Relaxed structures from a DFT study of these cases:
- tetrakis(dimethylamido)hafnium adsorbed on a full inhibitor layer of iodoethane (bound by EtI → C2H4* + I* + ½ H2; 2.5 per nm²) on bare Ru(0001)
- the reaction Hf(NMe2)4 → C8H23HfN4* + H* (by C-H scission; Hf(NMe2)4 = tetrakis(dimethylamido)hafnium) at a full inhibitor layer of iodoethane (bound by EtI → C2H4* + I* + ½ H2; 2.5 per nm²) on bare Ru(0001)
- the reaction [I]* + Hf(NMe2)4 → NMe2* + [I]Hf(NMe2)3 (Hf(NMe2)4 = tetrakis(dimethylamido)hafnium) at a full inhibitor layer of iodoethane (bound by EtI → C2H4* + I* + ½ H2; 2.5 per nm²) on bare Ru(0001)
- the reaction Hf(NMe2)4 → Hf(NMe2)3* + NMe2* (Hf(NMe2)4 = tetrakis(dimethylamido)hafnium) at a full inhibitor layer of iodoethane (bound by EtI → C2H4* + I* + ½ H2; 2.5 per nm²) on bare Ru(0001)
- tetrakis(dimethylamido)hafnium adsorbed on a full inhibitor layer of iodoethane (bound by EtI → C2H4* + I* + ½ H2; 2.5 per nm²), less one molecule per cell, on bare Ru(0001)
- the reaction Hf(NMe2)4 → C8H23HfN4* + H* (by C-H scission; Hf(NMe2)4 = tetrakis(dimethylamido)hafnium) at a full inhibitor layer of iodoethane (bound by EtI → C2H4* + I* + ½ H2; 2.5 per nm²), less one molecule per cell, on bare Ru(0001)
- the reaction Hf(NMe2)4 → Hf(NMe2)3* + NMe2* (Hf(NMe2)4 = tetrakis(dimethylamido)hafnium) at a full inhibitor layer of iodoethane (bound by EtI → C2H4* + I* + ½ H2; 2.5 per nm²), less one molecule per cell, on bare Ru(0001)
- the reaction [I]* + Hf(NMe2)4 → NMe2* + [I]Hf(NMe2)3* (Hf(NMe2)4 = tetrakis(dimethylamido)hafnium) at a full inhibitor layer of iodoethane (bound by EtI → C2H4* + I* + ½ H2; 2.5 per nm²), less one molecule per cell, on bare Ru(0001)

They can include metastable forms and reference structures, such as a clean host or a free molecule. Learned potentials proposed many of the starting structures, and made any amorphous part.

A slab (C16H40HfI4N4Ru100), relaxed in r2SCAN+rVV10 with the first 50 atoms held:
165
Lattice="13.485 0 0 -6.7425 11.6784 0 0 0 30" pbc="T T F"
Ru 0 1.557 6
Ru 2.697 1.557 6
Ru 5.394 1.557 6
Ru 8.091 1.557 6
Ru 10.788 1.557 6
Ru -1.349 3.893 6
Ru 1.348 3.893 6
Ru 4.045 3.893 6
Ru 6.742 3.893 6
Ru 9.439 3.893 6
Ru -2.697 6.229 6
Ru 0 6.229 6
Ru 2.697 6.229 6
Ru 5.394 6.229 6
Ru 8.091 6.229 6
Ru -4.046 8.564 6
Ru -1.349 8.564 6
Ru 1.348 8.564 6
Ru 4.045 8.564 6
Ru 6.742 8.564 6
Ru -5.394 10.9 6
Ru -2.697 10.9 6
Ru 0 10.9 6
Ru 2.697 10.9 6
Ru 5.394 10.9 6
Ru 1.348 0.779 8.126
Ru 4.045 0.779 8.126
Ru 6.742 0.779 8.126
Ru 9.439 0.779 8.126
Ru 12.136 0.779 8.126
Ru 0 3.114 8.126
Ru 2.697 3.114 8.126
Ru 5.394 3.114 8.126
Ru 8.091 3.114 8.126
Ru 10.788 3.114 8.126
Ru -1.349 5.45 8.126
Ru 1.348 5.45 8.126
Ru 4.045 5.45 8.126
Ru 6.742 5.45 8.126
Ru 9.439 5.45 8.126
Ru -2.697 7.786 8.126
Ru 0 7.786 8.126
Ru 2.697 7.786 8.126
Ru 5.394 7.786 8.126
Ru 8.091 7.786 8.126
Ru -4.046 10.121 8.126
Ru -1.349 10.121 8.126
Ru 1.348 10.121 8.126
Ru 4.045 10.121 8.126
Ru 6.742 10.121 8.126
Ru 0.006 1.563 10.244
Ru 10.789 1.559 10.25
Ru 1.337 3.897 10.211
Ru -2.689 10.903 10.218
Ru 2.71 10.904 10.205
Ru 5.399 10.889 10.248
Ru 8.103 1.546 10.259
Ru 2.704 1.562 10.265
Ru 5.385 1.558 10.254
Ru -1.359 3.868 10.257
Ru 4.034 3.88 10.261
Ru 6.736 3.895 10.256
Ru 9.454 3.887 10.265
Ru -2.7 6.219 10.253
Ru 0.005 6.228 10.256
Ru 2.688 6.217 10.254
Ru 5.398 6.221 10.252
Ru 8.095 6.226 10.252
Ru -4.053 8.576 10.27
Ru -1.346 8.57 10.255
Ru 1.349 8.578 10.256
Ru 4.044 8.568 10.257
Ru 6.749 8.566 10.261
Ru -5.386 10.884 10.254
Ru 0.017 10.883 10.261
Ru 1.336 0.756 12.287
Ru 4.026 0.758 12.293
Ru 6.738 0.783 12.28
Ru 9.455 0.774 12.298
Ru 0.002 3.126 12.299
Ru 5.389 3.097 12.296
Ru 8.1 3.089 12.297
Ru 10.797 3.093 12.301
Ru -1.357 5.436 12.301
Ru 1.351 5.421 12.293
Ru 9.438 5.428 12.316
Ru 4.056 5.454 12.288
Ru 6.761 5.455 12.302
Ru -2.678 7.769 12.283
Ru 0.007 7.773 12.287
Ru 2.7 7.763 12.288
Ru 5.381 7.794 12.295
Ru 8.085 7.78 12.312
Ru -1.361 10.126 12.294
Ru 4.028 10.119 12.294
Ru 6.735 10.118 12.304
Ru 12.158 0.782 12.387
Ru 2.701 3.102 12.412
Ru -4.035 10.109 12.439
Ru 1.333 10.111 12.405
C 13.404 0.11 14.063
C 1.487 3.824 14.089
C -2.778 10.804 14.09
C 2.561 10.806 14.059
H 9.368 0.212 14.329
H 0.913 0.59 14.29
H 1.429 4.915 14.338
H -1.778 10.337 14.306
H 3.537 10.302 14.303
H 3.999 0.205 14.373
H 0.518 3.343 14.367
H 6.699 10.713 14.358
C 12.239 0.847 14.511
C 2.696 3.15 14.533
C 1.375 10.113 14.528
I 6.696 2.278 14.568
I 8.097 6.207 14.577
I -1.292 6.997 14.563
I 4.014 6.999 14.57
C -3.924 10.05 14.56
H 12.39 1.841 14.92
H 11.47 0.294 15.041
H 2.586 2.178 15.005
H 3.483 3.76 14.965
H -3.737 9.063 14.971
H 1.502 9.126 14.961
H 0.604 10.716 14.998
H -4.707 10.595 15.08
H 10.038 2.489 15.277
H -1.543 3.93 15.632
H 5.445 9.721 16.009
C 9.892 2.455 16.375
H 0.562 1.541 16.496
H 9.424 1.492 16.616
H 9.167 3.248 16.614
C -1.715 3.872 16.722
H 3.077 10.061 16.765
H 6.741 10.524 16.917
H -2.341 4.741 16.978
C 5.759 10.053 17.014
N 11.133 2.628 17.091
H -0.753 3.989 17.228
H 1.983 0.868 17.31
H 1.684 2.618 17.335
C 1.194 1.634 17.39
H 5.884 9.141 17.619
N 4.805 10.964 17.604
C 3.502 10.344 17.74
H 2.793 11.025 18.223
Hf 11.903 1.18 18.308
H 3.549 9.428 18.35
N 0.403 1.487 18.593
H 1.989 0.867 19.846
C 1.196 1.628 19.792
H 1.686 2.611 19.84
H 9.783 3.067 19.793
N 10.924 1.337 20.073
C 9.949 2.293 20.544
H 5.15 11.235 20.644
H 0.567 1.524 20.678
H 8.982 1.813 20.758
C 11.167 0.28 21.035
H 3.506 11.402 21.273
H 10.277 2.783 21.472
H 11.57 0.671 21.98

A slab (C16H40HfI4N4Ru100), relaxed in r2SCAN+rVV10 with the first 50 atoms held:
165
Lattice="13.485 0 0 -6.7425 11.6784 0 0 0 30" pbc="T T F"
Ru 0 1.557 6
Ru 2.697 1.557 6
Ru 5.394 1.557 6
Ru 8.091 1.557 6
Ru 10.788 1.557 6
Ru -1.349 3.893 6
Ru 1.348 3.893 6
Ru 4.045 3.893 6
Ru 6.742 3.893 6
Ru 9.439 3.893 6
Ru -2.697 6.229 6
Ru 0 6.229 6
Ru 2.697 6.229 6
Ru 5.394 6.229 6
Ru 8.091 6.229 6
Ru -4.046 8.564 6
Ru -1.349 8.564 6
Ru 1.348 8.564 6
Ru 4.045 8.564 6
Ru 6.742 8.564 6
Ru -5.394 10.9 6
Ru -2.697 10.9 6
Ru 0 10.9 6
Ru 2.697 10.9 6
Ru 5.394 10.9 6
Ru 1.348 0.779 8.126
Ru 4.045 0.779 8.126
Ru 6.742 0.779 8.126
Ru 9.439 0.779 8.126
Ru 12.136 0.779 8.126
Ru 0 3.114 8.126
Ru 2.697 3.114 8.126
Ru 5.394 3.114 8.126
Ru 8.091 3.114 8.126
Ru 10.788 3.114 8.126
Ru -1.349 5.45 8.126
Ru 1.348 5.45 8.126
Ru 4.045 5.45 8.126
Ru 6.742 5.45 8.126
Ru 9.439 5.45 8.126
Ru -2.697 7.786 8.126
Ru 0 7.786 8.126
Ru 2.697 7.786 8.126
Ru 5.394 7.786 8.126
Ru 8.091 7.786 8.126
Ru -4.046 10.121 8.126
Ru -1.349 10.121 8.126
Ru 1.348 10.121 8.126
Ru 4.045 10.121 8.126
Ru 6.742 10.121 8.126
Ru 0.006 1.563 10.243
Ru 10.788 1.559 10.25
Ru 1.337 3.897 10.21
Ru -2.689 10.903 10.218
Ru 2.71 10.904 10.206
Ru 5.399 10.889 10.248
Ru 8.103 1.545 10.259
Ru 2.704 1.562 10.264
Ru 5.385 1.558 10.254
Ru -1.359 3.868 10.257
Ru 4.034 3.88 10.261
Ru 6.736 3.895 10.256
Ru 9.455 3.887 10.265
Ru -2.7 6.219 10.253
Ru 0.005 6.228 10.256
Ru 2.688 6.218 10.254
Ru 5.397 6.221 10.252
Ru 8.094 6.226 10.252
Ru -4.053 8.576 10.27
Ru -1.347 8.57 10.255
Ru 1.348 8.578 10.256
Ru 4.044 8.569 10.257
Ru 6.749 8.566 10.261
Ru -5.387 10.884 10.254
Ru 0.017 10.883 10.262
Ru 1.336 0.756 12.287
Ru 4.026 0.758 12.293
Ru 6.737 0.783 12.281
Ru 9.455 0.774 12.298
Ru 0.002 3.126 12.299
Ru 5.389 3.097 12.296
Ru 8.1 3.089 12.297
Ru 10.797 3.093 12.301
Ru -1.357 5.436 12.301
Ru 1.35 5.421 12.293
Ru 9.438 5.428 12.316
Ru 4.056 5.454 12.288
Ru 6.761 5.455 12.302
Ru -2.678 7.769 12.282
Ru 0.007 7.773 12.288
Ru 2.699 7.763 12.288
Ru 5.38 7.795 12.296
Ru 8.084 7.781 12.313
Ru -1.361 10.126 12.294
Ru 4.029 10.119 12.294
Ru 6.735 10.117 12.303
Ru 12.157 0.782 12.386
Ru 2.701 3.102 12.412
Ru -4.036 10.109 12.437
Ru 1.332 10.112 12.404
C 13.405 0.11 14.062
C 1.487 3.822 14.091
C -2.777 10.804 14.09
C 2.559 10.807 14.062
H 9.367 0.212 14.333
H 0.914 0.59 14.289
H 1.429 4.912 14.342
H -1.777 10.337 14.307
H 3.533 10.303 14.31
H 4 0.204 14.375
H 0.518 3.34 14.367
H 6.699 10.714 14.359
C 12.241 0.849 14.509
C 2.695 3.146 14.533
C 1.371 10.115 14.527
I 6.699 2.281 14.567
I 8.097 6.208 14.576
I -1.294 6.996 14.563
I 4.011 6.995 14.569
C -3.924 10.05 14.559
H 12.393 1.843 14.918
H 11.472 0.297 15.041
H 2.584 2.173 15.003
H 3.483 3.754 14.967
H -3.738 9.064 14.97
H 1.496 9.128 14.962
H 0.599 10.718 14.996
H -4.707 10.596 15.078
H 10.075 2.521 15.274
H -1.496 3.938 15.668
H 5.381 9.714 15.968
C 9.919 2.472 16.37
H 0.573 1.494 16.495
H 9.438 1.512 16.592
H 9.203 3.271 16.616
C -1.673 3.861 16.757
H 3.012 10.059 16.785
H 6.694 10.476 16.886
H -2.29 4.733 17.026
C 5.703 10.022 16.978
N 11.158 2.618 17.098
H 1.97 0.765 17.304
H -0.712 3.956 17.269
C 1.204 1.554 17.391
H 1.725 2.523 17.353
H 5.813 9.097 17.566
N 4.769 10.939 17.589
C 3.462 10.334 17.75
Hf 11.9 1.144 18.303
H 2.773 11.022 18.253
H 3.513 9.416 18.357
N 0.405 1.414 18.59
H 1.968 0.741 19.844
C 1.196 1.524 19.794
H 9.973 3.142 19.845
H 1.713 2.493 19.852
N 10.932 1.297 20.076
C 10.056 2.333 20.574
H 4.957 11.085 20.597
H 0.56 1.43 20.676
H 9.044 1.948 20.773
C 11.057 0.193 21.008
H 3.339 11.414 21.232
H 10.43 2.76 21.516
H 11.496 0.514 21.965

A slab (C16H40HfI4N4Ru100), relaxed in r2SCAN+rVV10 with the first 50 atoms held:
165
Lattice="13.485 0 0 -6.7425 11.6784 0 0 0 30" pbc="T T F"
Ru 0 1.557 6
Ru 2.697 1.557 6
Ru 5.394 1.557 6
Ru 8.091 1.557 6
Ru 10.788 1.557 6
Ru -1.349 3.893 6
Ru 1.348 3.893 6
Ru 4.045 3.893 6
Ru 6.742 3.893 6
Ru 9.439 3.893 6
Ru -2.697 6.229 6
Ru 0 6.229 6
Ru 2.697 6.229 6
Ru 5.394 6.229 6
Ru 8.091 6.229 6
Ru -4.046 8.564 6
Ru -1.349 8.564 6
Ru 1.348 8.564 6
Ru 4.045 8.564 6
Ru 6.742 8.564 6
Ru -5.394 10.9 6
Ru -2.697 10.9 6
Ru 0 10.9 6
Ru 2.697 10.9 6
Ru 5.394 10.9 6
Ru 1.348 0.779 8.126
Ru 4.045 0.779 8.126
Ru 6.742 0.779 8.126
Ru 9.439 0.779 8.126
Ru 12.136 0.779 8.126
Ru 0 3.114 8.126
Ru 2.697 3.114 8.126
Ru 5.394 3.114 8.126
Ru 8.091 3.114 8.126
Ru 10.788 3.114 8.126
Ru -1.349 5.45 8.126
Ru 1.348 5.45 8.126
Ru 4.045 5.45 8.126
Ru 6.742 5.45 8.126
Ru 9.439 5.45 8.126
Ru -2.697 7.786 8.126
Ru 0 7.786 8.126
Ru 2.697 7.786 8.126
Ru 5.394 7.786 8.126
Ru 8.091 7.786 8.126
Ru -4.046 10.121 8.126
Ru -1.349 10.121 8.126
Ru 1.348 10.121 8.126
Ru 4.045 10.121 8.126
Ru 6.742 10.121 8.126
Ru 0.008 1.564 10.242
Ru 1.337 3.895 10.211
Ru 5.398 6.221 10.249
Ru -1.347 8.572 10.246
Ru -2.691 10.903 10.215
Ru 2.708 10.899 10.203
Ru 8.103 1.545 10.254
Ru 2.704 1.561 10.262
Ru 5.384 1.557 10.252
Ru 10.794 1.558 10.258
Ru -1.355 3.867 10.27
Ru 4.035 3.878 10.259
Ru 6.733 3.896 10.251
Ru 9.456 3.888 10.268
Ru -2.701 6.217 10.253
Ru 0.006 6.226 10.257
Ru 2.689 6.216 10.251
Ru 8.092 6.228 10.25
Ru -4.055 8.578 10.263
Ru 1.351 8.576 10.252
Ru 4.044 8.57 10.255
Ru 6.749 8.564 10.255
Ru -5.386 10.885 10.251
Ru 0.016 10.884 10.258
Ru 5.401 10.888 10.253
Ru 1.34 0.752 12.287
Ru 4.026 0.756 12.289
Ru 6.737 0.783 12.278
Ru 9.452 0.771 12.294
Ru 0.033 3.111 12.328
Ru 5.387 3.099 12.292
Ru 8.097 3.092 12.29
Ru 1.359 5.418 12.293
Ru 9.423 5.443 12.312
Ru -1.351 5.465 12.339
Ru 4.059 5.453 12.282
Ru 6.761 5.455 12.301
Ru -2.681 7.777 12.271
Ru 0.008 7.777 12.275
Ru 2.7 7.761 12.286
Ru 5.382 7.795 12.29
Ru 8.084 7.787 12.306
Ru -1.36 10.129 12.285
Ru 4.025 10.116 12.293
Ru 6.746 10.114 12.304
Ru 12.157 0.767 12.398
Ru 2.708 3.104 12.417
Ru 10.751 3.074 12.355
Ru -4.028 10.107 12.445
Ru 1.326 10.106 12.396
H -1.407 3.875 13.318
C 2.544 10.791 14.046
C 13.449 0.007 14.072
C -2.773 10.801 14.098
C 1.585 3.808 14.153
H 9.352 0.196 14.316
H 0.949 0.484 14.317
H -1.769 10.343 14.308
H 3.519 10.284 14.289
H 3.998 0.198 14.389
H 0.656 3.279 14.445
H 1.489 4.896 14.383
H 6.74 10.612 14.378
C 12.293 0.765 14.515
C 2.835 3.176 14.533
C 1.353 10.105 14.516
I 6.677 2.272 14.589
I 8.071 6.252 14.596
I 4.015 6.977 14.569
I -1.283 7.131 14.574
C -3.911 10.026 14.559
H -1.015 1.78 14.861
H 3.626 3.807 14.922
H 1.47 9.116 14.948
H 11.459 0.236 14.983
H 2.782 2.199 15.001
H 9.782 3.902 15.037
H -3.712 9.042 14.969
H 0.581 10.713 14.978
H -4.704 10.557 15.078
H 9.589 2.056 15.197
C 10.143 2.955 15.433
H -0.892 4.305 15.82
N 11.113 2.896 16.301
H 3.289 9.445 16.367
H 1.943 0.772 16.476
H 4.991 9.899 16.469
C -1.656 4.135 16.585
H -2.335 4.991 16.566
H 0.937 2.2 16.744
C 4.038 9.919 17.011
C 1.282 1.264 17.204
H 1.576 10.919 17.247
N 3.648 11.277 17.347
Hf 11.766 1.073 17.354
H -5.59 10.233 17.36
N 0.17 0.417 17.569
H -1.179 4.07 17.564
H 4.147 9.288 17.906
C 2.326 11.323 17.94
H 1.897 1.533 18.075
C -6.148 10.82 18.105
H 8.782 0.672 18.175
H 6.478 10.226 18.425
H 9.649 2.791 18.568
H 2.276 10.737 18.869
H -5.492 10.954 18.977
N 11.524 2.006 19.136
C 10.312 2.745 19.435
H 10.54 3.781 19.726
H -0.151 1.456 20.037
C -1.059 2.012 20.27
H 9.749 2.289 20.263
H -0.774 3.037 20.55
H 11.96 1.556 21.155

A slab (C16H40HfI4N4Ru100), relaxed in r2SCAN+rVV10 with the first 50 atoms held:
165
Lattice="13.485 0 0 -6.7425 11.6784 0 0 0 30" pbc="T T F"
Ru 0 1.557 6
Ru 2.697 1.557 6
Ru 5.394 1.557 6
Ru 8.091 1.557 6
Ru 10.788 1.557 6
Ru -1.349 3.893 6
Ru 1.348 3.893 6
Ru 4.045 3.893 6
Ru 6.742 3.893 6
Ru 9.439 3.893 6
Ru -2.697 6.229 6
Ru 0 6.229 6
Ru 2.697 6.229 6
Ru 5.394 6.229 6
Ru 8.091 6.229 6
Ru -4.046 8.564 6
Ru -1.349 8.564 6
Ru 1.348 8.564 6
Ru 4.045 8.564 6
Ru 6.742 8.564 6
Ru -5.394 10.9 6
Ru -2.697 10.9 6
Ru 0 10.9 6
Ru 2.697 10.9 6
Ru 5.394 10.9 6
Ru 1.348 0.779 8.126
Ru 4.045 0.779 8.126
Ru 6.742 0.779 8.126
Ru 9.439 0.779 8.126
Ru 12.136 0.779 8.126
Ru 0 3.114 8.126
Ru 2.697 3.114 8.126
Ru 5.394 3.114 8.126
Ru 8.091 3.114 8.126
Ru 10.788 3.114 8.126
Ru -1.349 5.45 8.126
Ru 1.348 5.45 8.126
Ru 4.045 5.45 8.126
Ru 6.742 5.45 8.126
Ru 9.439 5.45 8.126
Ru -2.697 7.786 8.126
Ru 0 7.786 8.126
Ru 2.697 7.786 8.126
Ru 5.394 7.786 8.126
Ru 8.091 7.786 8.126
Ru -4.046 10.121 8.126
Ru -1.349 10.121 8.126
Ru 1.348 10.121 8.126
Ru 4.045 10.121 8.126
Ru 6.742 10.121 8.126
Ru 0.007 1.564 10.245
Ru 10.794 1.556 10.244
Ru 1.338 3.895 10.209
Ru 0.006 6.228 10.249
Ru 5.398 6.222 10.248
Ru 8.092 6.229 10.245
Ru -1.349 8.57 10.25
Ru -2.69 10.904 10.215
Ru 2.71 10.901 10.203
Ru 8.104 1.547 10.256
Ru 2.703 1.561 10.263
Ru 5.384 1.557 10.252
Ru -1.358 3.873 10.272
Ru 4.035 3.879 10.258
Ru 6.735 3.897 10.253
Ru 9.456 3.887 10.278
Ru -2.7 6.219 10.264
Ru 2.689 6.215 10.251
Ru -4.053 8.576 10.266
Ru 1.352 8.578 10.251
Ru 4.045 8.57 10.255
Ru 6.75 8.566 10.256
Ru -5.386 10.885 10.252
Ru 0.017 10.884 10.258
Ru 5.402 10.89 10.252
Ru 1.341 0.749 12.289
Ru 4.026 0.758 12.29
Ru 6.739 0.782 12.279
Ru 9.452 0.777 12.294
Ru 0.024 3.121 12.301
Ru 5.386 3.099 12.291
Ru 8.086 3.088 12.295
Ru 10.783 3.069 12.342
Ru -1.329 5.448 12.337
Ru 1.351 5.416 12.29
Ru 9.416 5.44 12.343
Ru 4.06 5.452 12.282
Ru 6.76 5.456 12.3
Ru -2.678 7.785 12.284
Ru 0.007 7.78 12.274
Ru 2.7 7.762 12.284
Ru 5.38 7.796 12.291
Ru 8.085 7.788 12.306
Ru -1.361 10.129 12.287
Ru 4.029 10.117 12.292
Ru 6.743 10.115 12.305
Ru 12.161 0.782 12.401
Ru 2.707 3.107 12.416
Ru -4.029 10.108 12.444
Ru 1.328 10.107 12.396
H 10.791 4.607 13.324
C 2.554 10.797 14.038
C 13.44 0.033 14.08
C 1.522 3.823 14.105
C -2.776 10.81 14.097
H 9.36 0.205 14.303
H 0.945 0.5 14.322
H 1.441 4.912 14.349
H 3.531 10.293 14.283
H -1.772 10.355 14.309
H 3.992 0.209 14.384
H 0.565 3.316 14.375
H 6.718 10.641 14.393
C 12.293 0.811 14.52
C 2.752 3.174 14.531
C 1.365 10.114 14.515
I 6.672 2.277 14.589
I 8.036 6.278 14.606
I 4.003 6.97 14.569
I -1.237 7.155 14.589
C -3.914 10.035 14.559
H -1.009 1.827 14.86
H 11.441 0.295 14.973
H 2.673 2.198 14.996
H 3.531 3.801 14.952
H -3.712 9.051 14.971
H 1.482 9.126 14.95
H 0.595 10.724 14.98
H -4.709 10.564 15.074
H 9.692 3.859 15.16
H 9.589 2.004 15.273
C 10.101 2.923 15.531
H -0.908 4.308 15.932
H 3.354 9.409 16.346
N 11.098 2.887 16.361
H 1.942 0.786 16.462
H 5.043 9.899 16.475
H -2.402 4.99 16.573
C -1.714 4.146 16.656
H 0.889 2.173 16.759
C 4.082 9.899 17.002
C 1.269 1.242 17.203
H 1.594 10.832 17.214
Hf 11.792 1.023 17.348
H -5.491 10.214 17.33
N 3.653 11.248 17.335
N 0.19 0.351 17.563
H -1.29 4.11 17.66
H 4.192 9.27 17.899
C 2.326 11.256 17.914
H 1.882 1.522 18.073
C -6.079 10.764 18.079
H 8.752 0.596 18.15
H 6.571 10.13 18.383
H 9.626 2.583 18.66
H 2.283 10.666 18.841
H -5.435 10.912 18.959
N 11.585 1.952 19.136
C 10.35 2.633 19.478
H 10.527 3.699 19.689
H -0.003 1.57 19.939
C -0.927 2.085 20.201
H 9.879 2.197 20.37
H -0.691 3.141 20.4
H 12.183 1.658 21.142

A slab (C16H40HfI4N4Ru100), relaxed in r2SCAN+rVV10 with the first 50 atoms held:
165
Lattice="13.485 0 0 -6.7425 11.6784 0 0 0 30" pbc="T T F"
Ru 0 1.557 6
Ru 2.697 1.557 6
Ru 5.394 1.557 6
Ru 8.091 1.557 6
Ru 10.788 1.557 6
Ru -1.349 3.893 6
Ru 1.348 3.893 6
Ru 4.045 3.893 6
Ru 6.742 3.893 6
Ru 9.439 3.893 6
Ru -2.697 6.229 6
Ru 0 6.229 6
Ru 2.697 6.229 6
Ru 5.394 6.229 6
Ru 8.091 6.229 6
Ru -4.046 8.564 6
Ru -1.349 8.564 6
Ru 1.348 8.564 6
Ru 4.045 8.564 6
Ru 6.742 8.564 6
Ru -5.394 10.9 6
Ru -2.697 10.9 6
Ru 0 10.9 6
Ru 2.697 10.9 6
Ru 5.394 10.9 6
Ru 1.348 0.779 8.126
Ru 4.045 0.779 8.126
Ru 6.742 0.779 8.126
Ru 9.439 0.779 8.126
Ru 12.136 0.779 8.126
Ru 0 3.114 8.126
Ru 2.697 3.114 8.126
Ru 5.394 3.114 8.126
Ru 8.091 3.114 8.126
Ru 10.788 3.114 8.126
Ru -1.349 5.45 8.126
Ru 1.348 5.45 8.126
Ru 4.045 5.45 8.126
Ru 6.742 5.45 8.126
Ru 9.439 5.45 8.126
Ru -2.697 7.786 8.126
Ru 0 7.786 8.126
Ru 2.697 7.786 8.126
Ru 5.394 7.786 8.126
Ru 8.091 7.786 8.126
Ru -4.046 10.121 8.126
Ru -1.349 10.121 8.126
Ru 1.348 10.121 8.126
Ru 4.045 10.121 8.126
Ru 6.742 10.121 8.126
Ru 8.094 1.541 10.243
Ru 10.804 1.561 10.211
Ru 1.35 3.898 10.207
Ru 6.735 3.893 10.245
Ru 9.452 3.893 10.246
Ru -2.69 6.22 10.243
Ru 5.4 6.223 10.246
Ru 8.1 6.23 10.248
Ru 4.054 8.568 10.249
Ru -2.687 10.901 10.219
Ru 0.019 10.889 10.237
Ru -0.01 1.546 10.272
Ru 2.698 1.561 10.276
Ru 5.391 1.553 10.252
Ru -1.358 3.87 10.261
Ru 4.033 3.876 10.256
Ru 0.015 6.223 10.255
Ru 2.694 6.22 10.258
Ru -4.047 8.577 10.265
Ru -1.331 8.573 10.254
Ru 1.362 8.568 10.261
Ru 6.751 8.572 10.272
Ru -5.388 10.884 10.269
Ru 2.704 10.886 10.26
Ru 5.396 10.927 10.29
Ru 1.312 0.756 12.31
Ru 4.04 0.764 12.29
Ru 6.76 0.774 12.276
Ru 9.462 0.763 12.253
Ru 10.785 3.043 12.314
Ru 0.043 3.146 12.276
Ru 5.394 3.093 12.281
Ru 8.088 3.097 12.27
Ru -1.338 5.443 12.287
Ru 1.366 5.416 12.292
Ru 4.069 5.448 12.277
Ru 9.454 5.43 12.288
Ru 6.775 5.452 12.286
Ru -2.666 7.767 12.277
Ru 0.011 7.759 12.285
Ru 2.712 7.777 12.29
Ru 5.391 7.773 12.293
Ru 8.106 7.762 12.307
Ru -1.337 10.127 12.28
Ru 4.025 10.119 12.29
Ru 6.711 10.114 12.334
Ru 2.719 3.102 12.429
Ru -4.02 10.108 12.418
Ru 1.37 10.099 12.469
Ru 12.205 0.864 12.608
C -2.706 10.842 14.03
N 11.126 2.091 14.134
H 1.113 0.457 14.24
H 9.559 0.573 14.201
C 1.633 3.808 14.176
H -1.698 10.392 14.248
H 4.061 0.245 14.324
C -0.017 0.274 14.272
H 1.567 4.892 14.414
C 2.223 9.625 14.416
H 7.123 9.715 14.376
C 2.858 3.132 14.548
H 0.705 3.288 14.451
C -3.824 10.072 14.529
I 6.661 2.391 14.574
I 8.182 6.153 14.559
I 4.329 6.771 14.638
I -1.27 6.983 14.582
C 1.013 10.356 14.589
H -1.084 3.667 14.735
H 2.2 8.573 14.68
H 3.182 10.095 14.655
H 5.412 10.247 14.723
C 10.158 1.266 14.836
C 6.473 10.537 14.763
H 3.676 3.728 14.936
H -3.609 9.093 14.944
H 1.032 11.386 14.923
H -0.328 1.029 14.994
H 2.767 2.152 15.01
H 0.158 9.796 14.955
H -4.588 10.613 15.076
C 11.699 2.959 15.164
H 9.437 1.876 15.393
H 10.679 0.6 15.54
H 10.893 3.546 15.623
H -1.307 2.371 15.96
H 1.598 0.949 16.775
H -3.972 8.05 16.841
H 0.589 2.384 16.928
H 7.772 7.866 17.04
H 3.34 9.031 16.956
H 3.976 10.677 16.974
Hf 6.732 10.407 17.07
C 0.893 1.463 17.445
C 8.67 8.3 17.501
C 3.938 9.738 17.545
H -2.915 10.196 17.475
N -4.96 9.733 17.676
N -0.237 0.608 17.763
N 5.275 9.234 17.802
H 4.728 7.207 18.006
H 11.907 2.172 18.239
C -3.748 10.335 18.181
H 1.454 1.754 18.345
H -3.882 11.404 18.343
H 8.829 7.786 18.46
H 3.397 9.952 18.478
C 5.248 8.002 18.558
C 12.31 1.241 18.662
H 6.259 7.659 18.775
H 11.472 0.574 18.871
H -3.448 9.884 19.137
H 4.725 8.137 19.515
H -0.701 1.498 19.619
